Relaxed structures from a DFT study of one Ir atom on free-standing monolayer 1H-MoS2 with a 21.8° tilt boundary of pentagons and heptagons, with Mo-Mo bonds

They can include metastable forms and reference structures, such as a clean host or a free molecule. Learned potentials proposed many of the starting structures, and made any amorphous part.

A slab (IrMo40S80, net moment 1 μB), relaxed in r2SCAN+rVV10:
121
Lattice="16.932 0 0 0 20.971 0 0 0 17" pbc="T T F"
S 4.814 9.437 6.805
S 13.281 9.448 6.789
S 4.814 11.534 6.805
S 13.282 11.522 6.789
S 3.639 1.435 6.871
S 12.12 1.446 6.865
S 9.012 2.294 6.868
S 6.104 3.315 6.911
S 2.982 4.423 6.928
S 11.47 4.43 6.918
S 8.449 5.484 6.879
S 16.924 5.474 6.941
S 5.449 6.468 6.884
S 13.94 6.509 6.932
S 2.383 7.425 6.873
S 10.855 7.432 6.853
S 7.873 8.713 6.922
S 16.358 8.69 6.942
S 1.888 10.485 6.896
S 10.37 10.485 6.866
S 7.873 12.258 6.922
S 16.358 12.28 6.942
S 2.383 13.546 6.873
S 10.855 13.538 6.853
S 5.449 14.503 6.884
S 13.94 14.462 6.932
S 8.449 15.487 6.879
S 16.924 15.496 6.941
S 2.982 16.547 6.928
S 11.47 16.541 6.918
S 6.104 17.656 6.911
S 9.012 18.677 6.868
S 3.639 19.535 6.871
S 12.12 19.525 6.865
S 6.567 0 6.954
S 0.537 2.318 7.013
S 14.563 3.345 6.956
S 14.563 17.625 6.956
S 0.536 18.653 7.013
S 15.08 0 7.117
Mo 10.392 1.169 8.449
Mo 7.253 1.831 8.446
Mo 9.625 4.102 8.446
Mo 6.676 5.093 8.439
Mo 9.062 7.216 8.438
Mo 6.082 8.193 8.439
Mo 11.466 9.077 8.448
Mo 8.619 10.485 8.436
Mo 11.466 11.893 8.448
Mo 6.082 12.778 8.439
Mo 9.062 13.755 8.438
Mo 6.676 15.877 8.438
Mo 9.625 16.869 8.446
Mo 7.253 19.139 8.446
Mo 10.392 19.801 8.449
Mo 4.68 0 8.495
Mo 13.105 0 8.495
Mo 4.287 3.103 8.462
Mo 12.732 3.12 8.484
Mo 1.18 4.118 8.507
Mo 15.133 5.113 8.497
Mo 3.628 6.128 8.463
Mo 12.08 6.145 8.46
Mo 0.607 7.218 8.483
Mo 14.592 8.264 8.468
Mo 3.004 9.07 8.457
Mo 0.113 10.485 8.467
Mo 3.004 11.9 8.457
Mo 14.592 12.707 8.468
Mo 0.607 13.753 8.482
Mo 3.628 14.843 8.463
Mo 12.08 14.825 8.46
Mo 15.133 15.858 8.497
Mo 1.18 16.853 8.507
Mo 4.287 17.867 8.461
Mo 12.732 17.85 8.484
Mo 2 1.242 8.566
Mo 15.629 1.945 8.598
Mo 15.629 19.026 8.598
Mo 2 19.729 8.565
Ir 0.239 0 9.839
S 6.617 0 9.964
S 9.006 2.301 10.02
S 6.128 3.33 9.98
S 3.027 4.44 10.025
S 11.438 4.446 10.006
S 8.444 5.49 9.998
S 5.472 6.474 10.006
S 13.914 6.532 10.017
S 10.836 7.44 10.042
S 7.874 8.715 9.951
S 16.351 8.705 10.003
S 1.899 10.485 10.025
S 10.357 10.485 10.018
S 7.874 12.256 9.951
S 16.351 12.265 10.003
S 10.836 13.53 10.042
S 13.914 14.438 10.016
S 5.472 14.497 10.006
S 8.444 15.48 9.998
S 3.027 16.53 10.025
S 11.438 16.524 10.006
S 6.128 17.64 9.98
S 9.006 18.669 10.02
S 3.72 1.49 10.12
S 12.056 1.457 10.084
S 14.494 3.411 10.087
S 16.919 5.503 10.055
S 2.406 7.437 10.062
S 4.831 9.438 10.085
S 13.262 9.45 10.129
S 4.831 11.533 10.085
S 13.262 11.521 10.129
S 2.406 13.533 10.062
S 16.919 15.468 10.055
S 14.494 17.559 10.086
S 3.72 19.481 10.12
S 12.056 19.514 10.084
S 14.871 0 10.169
S 0.514 2.331 10.211
S 0.514 18.64 10.211

A slab (IrMo40S80, net moment 3 μB), relaxed in r2SCAN+rVV10:
121
Lattice="16.932 0 0 0 20.971 0 0 0 17" pbc="T T F"
S 3.644 1.433 6.849
S 10.856 7.431 6.846
S 4.811 9.435 6.799
S 13.282 9.448 6.783
S 4.814 11.532 6.8
S 13.282 11.521 6.782
S 10.857 13.539 6.844
S 3.645 19.538 6.848
S 6.572 0 6.945
S 12.123 1.445 6.866
S 9.016 2.293 6.864
S 6.109 3.317 6.902
S 14.563 3.348 6.945
S 2.972 4.424 6.93
S 11.472 4.428 6.914
S 8.451 5.482 6.872
S 16.927 5.472 6.948
S 5.445 6.466 6.879
S 13.94 6.51 6.928
S 2.38 7.425 6.872
S 7.871 8.712 6.914
S 16.358 8.69 6.939
S 1.888 10.484 6.893
S 10.369 10.485 6.857
S 7.873 12.26 6.912
S 16.359 12.279 6.938
S 2.382 13.544 6.87
S 5.446 14.504 6.877
S 13.94 14.46 6.926
S 8.452 15.489 6.869
S 16.928 15.498 6.945
S 2.973 16.546 6.927
S 11.473 16.543 6.912
S 14.563 17.623 6.942
S 6.109 17.654 6.899
S 9.016 18.678 6.862
S 12.123 19.528 6.864
S 0.525 2.337 7.002
S 0.525 18.633 7
S 15.068 0 7.12
Mo 10.393 1.17 8.449
Mo 7.255 1.832 8.439
Mo 9.627 4.101 8.442
Mo 6.678 5.093 8.431
Mo 9.062 7.216 8.43
Mo 6.08 8.192 8.432
Mo 11.465 9.077 8.44
Mo 8.619 10.487 8.426
Mo 11.466 11.894 8.439
Mo 6.082 12.778 8.431
Mo 9.063 13.756 8.428
Mo 6.678 15.878 8.429
Mo 9.627 16.871 8.439
Mo 4.294 17.864 8.45
Mo 7.255 19.139 8.438
Mo 10.394 19.802 8.447
Mo 4.683 0 8.481
Mo 13.109 0 8.496
Mo 2.006 1.26 8.537
Mo 4.294 3.107 8.452
Mo 12.738 3.122 8.482
Mo 1.175 4.109 8.516
Mo 15.128 5.114 8.496
Mo 3.625 6.128 8.461
Mo 12.08 6.146 8.455
Mo 0.606 7.221 8.483
Mo 14.59 8.265 8.465
Mo 3.004 9.069 8.455
Mo 0.113 10.485 8.464
Mo 3.006 11.9 8.453
Mo 14.591 12.706 8.463
Mo 0.607 13.749 8.481
Mo 3.626 14.842 8.458
Mo 12.081 14.825 8.452
Mo 15.129 15.857 8.494
Mo 1.176 16.861 8.513
Mo 12.738 17.849 8.48
Mo 2.006 19.71 8.535
Mo 15.611 1.947 8.599
Mo 15.611 19.024 8.597
Ir 0.223 -0.001 9.677
S 7.874 8.716 9.942
S 7.875 12.257 9.941
S 6.614 -0.001 9.957
S 9.005 2.303 10.016
S 6.132 3.332 9.974
S 3.031 4.434 10.02
S 11.439 4.447 10.003
S 8.445 5.492 9.991
S 5.473 6.473 10
S 13.912 6.536 10.014
S 10.834 7.442 10.035
S 16.348 8.707 10.001
S 1.9 10.485 10.022
S 10.355 10.486 10.009
S 16.349 12.263 10
S 10.835 13.53 10.033
S 13.912 14.435 10.011
S 5.473 14.498 9.998
S 8.445 15.48 9.989
S 3.032 16.536 10.017
S 11.44 16.524 10
S 6.132 17.639 9.971
S 9.006 18.668 10.013
S 3.72 1.494 10.102
S 12.057 1.459 10.082
S 14.491 3.418 10.089
S 16.916 5.505 10.054
S 2.405 7.437 10.061
S 4.832 9.437 10.081
S 13.258 9.45 10.124
S 4.835 11.532 10.078
S 13.259 11.521 10.123
S 2.407 13.533 10.059
S 16.917 15.464 10.051
S 14.492 17.552 10.087
S 3.719 19.476 10.101
S 12.056 19.512 10.081
S 14.862 0.001 10.212
S 0.511 2.306 10.218
S 0.511 18.662 10.215
